Relaxed crystal structures

WRh5 (Cmmm), relaxed in r2SCAN:
{"group": "Cmmm", "cell": {"a": 3.832, "b": 11.38, "c": 3.854}, "sites": [["W", "2a", 0, 0, 0], ["Rh", "2c", 0.5, 0, 0.5], ["Rh", "4i", 0, 0.3402, 0], ["Rh", "4j", 0, 0.1651, 0.5]]}

WRh5 (Cmmm), relaxed in revTPSS:
{"group": "Cmmm", "cell": {"a": 3.817, "b": 11.336, "c": 3.832}, "sites": [["W", "2a", 0, 0, 0], ["Rh", "2c", 0.5, 0, 0.5], ["Rh", "4i", 0, 0.3391, 0], ["Rh", "4j", 0, 0.1655, 0.5]]}

LiW12Rh60 (Imm2), no spin, relaxed in r2SCAN:
{"group": "Imm2", "cell": {"a": 11.536, "b": 15.461, "c": 11.421}, "sites": [["Li", "2a", 0, 0, 0.3202], ["W", "4d", 0, 0.1275, -0.0029], ["W", "4d", 0, 0.3749, 0.0009], ["W", "8e", 0.3336, 0.1243, -0.0003], ["W", "8e", 0.3333, 0.3747, 0.0005], ["Rh", "4d", 0, 0.1357, 0.341], ["Rh", "4d", 0, 0.3753, 0.3402], ["Rh", "8e", 0.3351, 0.126, 0.3416], ["Rh", "8e", 0.3329, 0.375, 0.3394], ["Rh", "4d", 0, 0.1259, 0.6606], ["Rh", "4d", 0, 0.3757, 0.6602], ["Rh", "8e", 0.3333, 0.1253, 0.6598], ["Rh", "8e", 0.3339, 0.3758, 0.6595], ["Rh", "2a", 0, 0, 0.5085], ["Rh", "4d", 0, 0.2519, 0.5026], ["Rh", "2b", 0, 0.5, 0.4992], ["Rh", "4c", 0.3354, 0, 0.5023], ["Rh", "8e", 0.3331, 0.2507, 0.5003], ["Rh", "4c", 0.1717, 0, -0.0033], ["Rh", "2a", 0, 0, 0.1394], ["Rh", "4d", 0, 0.2496, 0.1643], ["Rh", "2b", 0, 0.5, 0.1655], ["Rh", "4c", 0.3343, 0, 0.1647], ["Rh", "8e", 0.3329, 0.2496, 0.1656], ["Rh", "4c", 0.1676, 0, 0.6658], ["Rh", "2a", 0, 0, 0.8347], ["Rh", "4d", 0, 0.2504, 0.8341], ["Rh", "2b", 0, 0.5, 0.8355], ["Rh", "4c", 0.3344, 0, 0.8337], ["Rh", "8e", 0.3321, 0.249, 0.8353], ["Rh", "4c", 0.1823, 0, 0.3361]]}
